Relaxed structures: IBr3

Hydrostatic pressure was applied to IBr3. The atoms and the lattice relaxed at each pressure.

IBr3 (P-1), relaxed in rVV10 (VASP):
{"group": "P-1", "cell": {"a": 5.697, "b": 6.034, "c": 8.788, "alpha": 71.12, "beta": 76.28, "gamma": 81.89}, "sites": [["Br", "2i", 0.1379, 0.8093, 0.8519], ["Br", "2i", 0.2149, 0.2106, 0.4788], ["Br", "2i", 0.4809, 0.7879, 0.2039], ["I", "2i", 0.1873, 0.5008, 0.1892]]}

IBr3 (P-1), relaxed in LDA (our DFT code):
{"group": "P-1", "cell": {"a": 5.523, "b": 5.762, "c": 8.496, "alpha": 70.84, "beta": 76.3, "gamma": 82.17}, "sites": [["Br", "2i", 0.1445, 0.8166, 0.8462], ["Br", "2i", 0.2108, 0.2094, 0.4825], ["Br", "2i", 0.4898, 0.7917, 0.2007], ["I", "2i", 0.189, 0.5015, 0.1872]]}

IBr3 (P-1), relaxed in r2SCAN+D3(BJ)-ATM (our DFT code):
{"group": "P-1", "cell": {"a": 5.69, "b": 6.145, "c": 8.747, "alpha": 71.91, "beta": 77.32, "gamma": 82.15}, "sites": [["Br", "2i", 0.133, 0.7948, 0.8594], ["Br", "2i", 0.2152, 0.2225, 0.4661], ["Br", "2i", 0.4674, 0.7782, 0.203], ["I", "2i", 0.1838, 0.5009, 0.1851]]}

IBr3 (P-1), relaxed in SCAN+rVV10 (VASP):
{"group": "P-1", "cell": {"a": 5.637, "b": 6.067, "c": 8.676, "alpha": 72.0, "beta": 76.84, "gamma": 81.7}, "sites": [["Br", "2i", 0.1311, 0.7963, 0.8595], ["Br", "2i", 0.2166, 0.2195, 0.4682], ["Br", "2i", 0.4695, 0.7814, 0.203], ["I", "2i", 0.1839, 0.5011, 0.1851]]}

IBr3 (P-1), at 1 GPa, relaxed in rVV10 (VASP):
{"group": "P-1", "cell": {"a": 5.592, "b": 5.918, "c": 8.674, "alpha": 71.25, "beta": 74.97, "gamma": 80.9}, "sites": [["Br", "2i", 0.1389, 0.8156, 0.8481], ["Br", "2i", 0.2149, 0.2077, 0.4811], ["Br", "2i", 0.4839, 0.7895, 0.2047], ["I", "2i", 0.1871, 0.5012, 0.1888]]}

IBr3 (P-1), at 1 GPa, relaxed in LDA (our DFT code):
{"group": "P-1", "cell": {"a": 5.427, "b": 5.667, "c": 8.402, "alpha": 71.09, "beta": 74.97, "gamma": 81.03}, "sites": [["Br", "2i", 0.1443, 0.8222, 0.8431], ["Br", "2i", 0.211, 0.2071, 0.4838], ["Br", "2i", 0.4915, 0.7927, 0.2017], ["I", "2i", 0.1888, 0.5016, 0.1865]]}

IBr3 (P-1), at 1 GPa, relaxed in r2SCAN+D3(BJ)-ATM (our DFT code):
{"group": "P-1", "cell": {"a": 5.562, "b": 5.963, "c": 8.589, "alpha": 71.88, "beta": 75.95, "gamma": 81.05}, "sites": [["Br", "2i", 0.1354, 0.8045, 0.8537], ["Br", "2i", 0.2154, 0.2172, 0.4717], ["Br", "2i", 0.4727, 0.7819, 0.2046], ["I", "2i", 0.1843, 0.5011, 0.1859]]}

IBr3 (P-1), at 1 GPa, relaxed in SCAN+rVV10 (VASP):
{"group": "P-1", "cell": {"a": 5.523, "b": 5.939, "c": 8.534, "alpha": 72.03, "beta": 75.46, "gamma": 80.71}, "sites": [["Br", "2i", 0.1349, 0.8019, 0.8545], ["Br", "2i", 0.2137, 0.2165, 0.4732], ["Br", "2i", 0.4714, 0.7838, 0.206], ["I", "2i", 0.1836, 0.5014, 0.1856]]}

IBr3 (P-1), at 2 GPa, relaxed in rVV10 (VASP):
{"group": "P-1", "cell": {"a": 5.519, "b": 5.839, "c": 8.591, "alpha": 71.38, "beta": 74.09, "gamma": 80.2}, "sites": [["Br", "2i", 0.139, 0.8194, 0.8459], ["Br", "2i", 0.2148, 0.2059, 0.4823], ["Br", "2i", 0.4856, 0.7901, 0.2055], ["I", "2i", 0.1868, 0.5012, 0.1883]]}

IBr3 (P-1), at 2 GPa, relaxed in LDA (our DFT code):
{"group": "P-1", "cell": {"a": 5.362, "b": 5.602, "c": 8.329, "alpha": 71.26, "beta": 74.09, "gamma": 80.24}, "sites": [["Br", "2i", 0.1441, 0.8256, 0.841], ["Br", "2i", 0.2108, 0.2056, 0.4846], ["Br", "2i", 0.4925, 0.793, 0.2023], ["I", "2i", 0.1885, 0.5016, 0.1858]]}

IBr3 (P-1), at 2 GPa, relaxed in r2SCAN+D3(BJ)-ATM (our DFT code):
{"group": "P-1", "cell": {"a": 5.48, "b": 5.854, "c": 8.491, "alpha": 71.91, "beta": 75.06, "gamma": 80.36}, "sites": [["Br", "2i", 0.1367, 0.8103, 0.8501], ["Br", "2i", 0.2152, 0.2145, 0.4745], ["Br", "2i", 0.4761, 0.7839, 0.2054], ["I", "2i", 0.1846, 0.5013, 0.1859]]}

IBr3 (P-1), at 2 GPa, relaxed in SCAN+rVV10 (VASP):
{"group": "P-1", "cell": {"a": 5.452, "b": 5.828, "c": 8.455, "alpha": 72.01, "beta": 74.79, "gamma": 80.18}, "sites": [["Br", "2i", 0.136, 0.8086, 0.8511], ["Br", "2i", 0.2152, 0.2142, 0.4754], ["Br", "2i", 0.4758, 0.7859, 0.2058], ["I", "2i", 0.184, 0.5015, 0.1853]]}

IBr3 (P-1), at 3 GPa, relaxed in rVV10 (VASP):
{"group": "P-1", "cell": {"a": 5.461, "b": 5.775, "c": 8.524, "alpha": 71.49, "beta": 73.44, "gamma": 79.65}, "sites": [["Br", "2i", 0.139, 0.8222, 0.8443], ["Br", "2i", 0.2146, 0.2048, 0.4831], ["Br", "2i", 0.487, 0.7905, 0.206], ["I", "2i", 0.1866, 0.5012, 0.1878]]}

IBr3 (P-1), at 3 GPa, relaxed in LDA (our DFT code):
{"group": "P-1", "cell": {"a": 5.31, "b": 5.547, "c": 8.272, "alpha": 71.4, "beta": 73.46, "gamma": 79.64}, "sites": [["Br", "2i", 0.1441, 0.8282, 0.8393], ["Br", "2i", 0.2105, 0.2046, 0.4851], ["Br", "2i", 0.4934, 0.7932, 0.2027], ["I", "2i", 0.1882, 0.5016, 0.185]]}

IBr3 (P-1), at 3 GPa, relaxed in r2SCAN+D3(BJ)-ATM (our DFT code):
{"group": "P-1", "cell": {"a": 5.418, "b": 5.774, "c": 8.417, "alpha": 71.96, "beta": 74.39, "gamma": 79.83}, "sites": [["Br", "2i", 0.1374, 0.8144, 0.8475], ["Br", "2i", 0.2149, 0.2127, 0.4763], ["Br", "2i", 0.4786, 0.7851, 0.2059], ["I", "2i", 0.1848, 0.5014, 0.1856]]}

IBr3 (P-1), at 3 GPa, relaxed in SCAN+rVV10 (VASP):
{"group": "P-1", "cell": {"a": 5.395, "b": 5.755, "c": 8.39, "alpha": 72.04, "beta": 74.2, "gamma": 79.64}, "sites": [["Br", "2i", 0.1365, 0.8116, 0.8489], ["Br", "2i", 0.2152, 0.2124, 0.4767], ["Br", "2i", 0.478, 0.787, 0.206], ["I", "2i", 0.1839, 0.502, 0.185]]}
